Relaxed structures: F-43m CdS(110) on Pm-3m Ca3SnO(110)

4 cells of CdS(110) on 3 of Ca3SnO(110), with [1-10] along [1-11]; the film is strained by +0.5% and +0.5% in the plane and −0.5% along its normal. The learned potential PET-MAD placed the film on the substrate, for up to three pairs of terminations. DFT then relaxed up to 6 Å on each side of the interface, with the rest of the substrate held and the rest of the film rigid, and the same atoms of each slab alone.

The interface (63 Ca, 44 Cd, 21 O, 44 S and 21 Sn atoms), relaxed in r2SCAN+rVV10:
193
Lattice="4.8088 6.8006 0 -9.6175 6.8006 0 0 0 60.48" pbc="T T F"
Ca -7.22 5.445 7.709
Ca -2.411 5.445 7.709
Ca 2.397 5.445 7.709
Ca -0.003 3.309 9.019
Ca -4.812 10.11 9.019
Ca -0.003 10.11 9.019
O -2.411 3.603 9.063
O 2.398 3.603 9.063
Sn -4.813 6.731 9.114
Sn -0.004 6.731 9.114
O -2.411 10.403 9.063
Sn -4.813 13.532 9.114
Ca -7.214 8.42 10.551
Ca -2.405 8.42 10.551
Ca 2.404 8.42 10.551
Ca -2.405 5.021 10.893
Ca 2.404 5.021 10.893
Ca -2.405 11.822 10.893
Ca -0.001 0.031 12.456
Sn -0.003 3.364 12.473
O -7.216 6.799 12.486
Ca -4.81 6.832 12.456
O -2.407 6.799 12.486
Ca -0.001 6.832 12.456
O 2.401 6.799 12.486
Sn -4.811 10.164 12.473
Sn -0.003 10.164 12.473
Ca -2.404 1.7 14.144
Ca -7.213 5.1 14.144
Ca -2.404 5.101 14.144
Ca 2.404 5.1 14.144
Ca -7.213 8.501 14.144
Ca -2.404 8.501 14.144
Sn 0 0 15.845
Ca -4.809 3.4 15.845
O -2.404 3.4 15.845
Ca 0 3.4 15.845
O 2.404 3.4 15.845
Sn -4.809 6.801 15.845
Sn 0 6.801 15.845
Ca -4.809 10.201 15.845
O -2.404 10.201 15.845
Ca -2.404 1.7 17.545
Ca -7.213 5.1 17.545
Ca -2.404 5.101 17.545
Ca 2.404 5.1 17.545
Ca -7.213 8.501 17.545
Ca -2.404 8.501 17.545
Ca 0 0 19.245
Sn -4.809 3.4 19.245
Sn 0 3.4 19.245
O -7.213 6.801 19.245
Ca -4.809 6.801 19.245
O -2.404 6.801 19.245
Ca 0 6.801 19.245
O 2.404 6.801 19.245
Sn -4.809 10.201 19.245
Ca -2.404 1.7 20.945
Ca -7.213 5.101 20.945
Ca -2.404 5.101 20.945
Ca 2.404 5.1 20.945
Ca -7.213 8.501 20.945
Ca -2.404 8.501 20.945
Sn 0 0 22.645
Ca -4.809 3.4 22.645
O -2.404 3.4 22.645
Ca 0 3.4 22.645
O 2.404 3.4 22.645
Sn -4.809 6.801 22.645
Sn 0 6.801 22.645
Ca -4.809 10.201 22.645
O -2.404 10.201 22.645
Ca -2.404 1.7 24.345
Ca -7.213 5.1 24.345
Ca -2.404 5.101 24.345
Ca 2.404 5.1 24.345
Ca -7.213 8.501 24.345
Ca -2.404 8.501 24.345
Ca -0.011 0.019 25.961
Sn -0.043 3.393 25.978
O -7.188 6.799 25.978
Ca -4.77 6.813 26.032
Ca -0.04 6.789 26.008
O 2.344 6.787 25.978
Sn -4.774 10.189 25.964
Sn -4.785 3.386 26.109
O -2.405 6.789 26.118
Ca 2.381 4.982 27.532
Ca -7.142 5.058 27.75
Ca -7.16 8.454 27.68
Ca -2.424 4.963 27.91
Ca 2.296 8.368 27.909
Ca -2.343 8.532 27.887
Sn -4.887 13.363 29.001
O -7.2 10.212 29.107
Ca 0.112 2.983 29.206
Ca -4.809 10.157 29.336
Sn -5.071 6.88 29.412
O -2.443 10.313 29.35
O -2.276 3.248 29.477
Sn 0.008 6.456 29.463
Ca 0.072 10.11 29.902
Cd -2.618 6.846 30.751
Ca 2.252 4.774 30.865
Ca -2.461 11.53 31.357
Cd -0.327 0.287 31.608
Ca -1.64 3.628 31.716
Cd -5.793 8.255 31.851
S 1.122 2.421 31.972
S -1.512 8.858 32.048
S -3.867 4.852 32.131
Cd 0.555 7.372 32.118
S -5.202 11.222 32.384
S -2.136 1.522 33.842
S 0.245 5.272 33.97
S -7.054 5.155 34.146
Cd 2.83 5.654 34.135
S -4.685 8.215 34.201
Cd 0.266 2.691 34.328
Cd -2.436 9.417 34.315
Cd -4.6 5.679 34.375
Cd -3.313 2.373 36.063
Cd -8.225 5.866 36.205
Cd -0.923 5.96 36.162
S -8.235 8.422 36.235
S -0.963 8.488 36.185
Cd -5.817 9.209 36.181
S -3.239 4.913 36.319
S -5.777 11.751 36.285
S -2.187 1.629 38.262
Cd 0.204 2.49 38.264
S -6.996 5.03 38.262
S 0.217 5.029 38.262
Cd -4.605 5.89 38.264
Cd 2.608 5.89 38.264
S -4.592 8.43 38.262
Cd -2.2 9.29 38.264
Cd -3.402 2.49 40.326
S -3.39 5.029 40.324
Cd -8.211 5.89 40.326
Cd -0.998 5.89 40.326
S -8.198 8.43 40.324
S -0.985 8.43 40.324
Cd -5.807 9.29 40.326
S -5.794 11.83 40.324
S -2.187 1.629 42.386
Cd 0.204 2.49 42.388
S -6.996 5.03 42.386
S 0.217 5.029 42.386
Cd -4.605 5.89 42.388
Cd 2.608 5.89 42.388
S -4.592 8.43 42.386
Cd -2.2 9.29 42.388
Cd -3.402 2.49 44.45
S -3.39 5.029 44.448
Cd -8.211 5.89 44.45
Cd -0.998 5.89 44.45
S -8.198 8.43 44.448
S -0.985 8.43 44.448
Cd -5.807 9.29 44.45
S -5.794 11.83 44.448
S -2.187 1.629 46.51
Cd 0.204 2.49 46.512
S -6.996 5.03 46.51
S 0.217 5.029 46.51
Cd -4.605 5.89 46.512
Cd 2.608 5.89 46.512
S -4.592 8.43 46.51
Cd -2.2 9.29 46.512
Cd -3.437 2.517 48.512
Cd -8.246 5.917 48.512
Cd -1.033 5.917 48.512
Cd -5.841 9.317 48.512
S -3.424 5.057 48.601
S -8.233 8.457 48.601
S -1.019 8.457 48.601
S -5.828 11.858 48.601
S -2.206 1.645 50.57
S -7.014 5.046 50.57
S 0.199 5.046 50.57
S -4.61 8.446 50.57
Cd 0.179 2.51 50.733
Cd -4.629 5.91 50.733
Cd 2.584 5.91 50.733
Cd -2.225 9.311 50.733
Cd -3.766 2.748 52.169
Cd -8.575 6.148 52.169
Cd -1.362 6.148 52.169
Cd -6.17 9.549 52.169
S -3.495 5.107 52.814
S -8.304 8.507 52.814
S -1.091 8.507 52.814
S -5.9 11.908 52.814

The strained slab of F-43m CdS(110) alone (44 Cd and 44 S atoms), relaxed in r2SCAN+rVV10:
88
Lattice="4.8088 6.8006 0 -9.6175 6.8006 0 0 0 34.56" pbc="T T F"
S -3.509 5.069 6.853
S -8.317 8.469 6.853
S -1.104 8.469 6.853
S -5.913 11.869 6.853
Cd -3.781 2.711 7.492
Cd -8.59 6.111 7.492
Cd -1.377 6.111 7.492
Cd -6.185 9.511 7.492
Cd 0.161 2.47 8.938
Cd -4.648 5.871 8.938
Cd 2.566 5.871 8.938
Cd -2.243 9.271 8.938
S -2.226 1.608 9.095
S -7.035 5.009 9.095
S 0.178 5.009 9.095
S -4.631 8.409 9.095
S -3.446 5.018 11.068
S -8.255 8.418 11.068
S -1.042 8.418 11.068
S -5.851 11.818 11.068
Cd -3.458 2.475 11.152
Cd -8.267 5.875 11.152
Cd -1.054 5.875 11.152
Cd -5.862 9.276 11.152
S -2.208 1.591 13.155
Cd 0.183 2.452 13.157
S -7.017 4.992 13.155
S 0.196 4.992 13.155
Cd -4.625 5.852 13.157
Cd 2.588 5.852 13.157
S -4.613 8.392 13.155
Cd -2.221 9.252 13.157
Cd -3.423 2.452 15.219
S -3.41 4.992 15.217
Cd -8.232 5.852 15.219
Cd -1.019 5.852 15.219
S -8.219 8.392 15.217
S -1.006 8.392 15.217
Cd -5.828 9.252 15.219
S -5.815 11.792 15.217
S -2.208 1.591 17.279
Cd 0.183 2.452 17.281
S -7.017 4.992 17.279
S 0.196 4.992 17.279
Cd -4.625 5.852 17.281
Cd 2.588 5.852 17.281
S -4.613 8.392 17.279
Cd -2.221 9.252 17.281
Cd -3.423 2.452 19.343
S -3.41 4.992 19.341
Cd -8.232 5.852 19.343
Cd -1.019 5.852 19.343
S -8.219 8.392 19.341
S -1.006 8.392 19.341
Cd -5.828 9.252 19.343
S -5.815 11.792 19.341
S -2.208 1.591 21.403
Cd 0.183 2.452 21.405
S -7.017 4.992 21.403
S 0.196 4.992 21.403
Cd -4.625 5.852 21.405
Cd 2.588 5.852 21.405
S -4.613 8.392 21.403
Cd -2.221 9.252 21.405
Cd -3.458 2.479 23.405
Cd -8.267 5.879 23.405
Cd -1.054 5.879 23.405
Cd -5.862 9.28 23.405
S -3.445 5.019 23.494
S -8.253 8.42 23.494
S -1.04 8.42 23.494
S -5.849 11.82 23.494
S -2.226 1.608 25.463
S -7.035 5.008 25.463
S 0.178 5.008 25.463
S -4.631 8.408 25.463
Cd 0.159 2.472 25.626
Cd -4.65 5.873 25.626
Cd 2.563 5.873 25.626
Cd -2.246 9.273 25.626
Cd -3.787 2.71 27.062
Cd -8.596 6.111 27.062
Cd -1.382 6.111 27.062
Cd -6.191 9.511 27.062
S -3.516 5.069 27.707
S -8.325 8.47 27.707
S -1.112 8.47 27.707
S -5.921 11.87 27.707
